Relaxed crystal structures

SrAlGe (P-6m2), relaxed in r2SCAN+rVV10:
{"group": "P-6m2", "cell": {"a": 4.29, "c": 4.735}, "sites": [["Sr", "1a", 0, 0, 0], ["Al", "1d", "1/3", "2/3", 0.5], ["Ge", "1f", "2/3", "1/3", 0.5]]}

SrGaSn (P63/mmc), relaxed in r2SCAN+rVV10:
{"group": "P6_3/mmc", "cell": {"a": 4.547, "c": 18.722}, "sites": [["Sr", "2a", 0, 0, 0], ["Sr", "2b", 0, 0, 0.25], ["Ga", "4f", "1/3", "2/3", 0.1611], ["Sn", "4f", "1/3", "2/3", 0.6164]]}

SrSn (Cmcm), relaxed in r2SCAN+rVV10:
{"group": "Cmcm", "cell": {"a": 5.065, "b": 12.024, "c": 4.509}, "sites": [["Sr", "4c", 0, 0.1353, 0.25], ["Sn", "4c", 0, 0.421, 0.25]]}

Sr3RhZn3 (C2/m), relaxed in r2SCAN+rVV10:
{"group": "C2/m", "cell": {"a": 11.4, "b": 4.358, "c": 15.692, "beta": 107.33}, "sites": [["Sr", "4i", 0.0236, 0, 0.3911], ["Sr", "4i", 0.108, 0, 0.921], ["Sr", "4i", 0.2546, 0, 0.2443], ["Rh", "4i", 0.2748, 0, 0.6149], ["Zn", "4i", 0.3133, 0, 0.4622], ["Zn", "4i", 0.4047, 0, 0.9197], ["Zn", "4i", 0.4434, 0, 0.7617]]}

Sr4PdCd3 (P4/mmm), relaxed in r2SCAN+rVV10:
{"group": "P4/mmm", "cell": {"a": 3.894, "c": 15.873}, "sites": [["Sr", "2g", 0, 0, 0.1105], ["Sr", "2g", 0, 0, 0.3701], ["Pd", "1c", 0.5, 0.5, 0], ["Cd", "1d", 0.5, 0.5, 0.5], ["Cd", "2h", 0.5, 0.5, 0.2397]]}

SrCdSb (C2/m), relaxed in r2SCAN+rVV10:
{"group": "C2/m", "cell": {"a": 11.314, "b": 4.803, "c": 7.214, "beta": 100.24}, "sites": [["Sr", "4i", 0.121, 0, 0.2745], ["Cd", "4i", 0.391, 0, 0.069], ["Sb", "4i", 0.1741, 0, 0.7428]]}

SrHgSb (C2/m), relaxed in r2SCAN+rVV10:
{"group": "C2/m", "cell": {"a": 11.992, "b": 4.61, "c": 7.855, "beta": 125.87}, "sites": [["Sr", "4i", 0.0453, 0, 0.3004], ["Hg", "4i", 0.3565, 0, 0.9277], ["Sb", "4i", 0.3207, 0, 0.293]]}
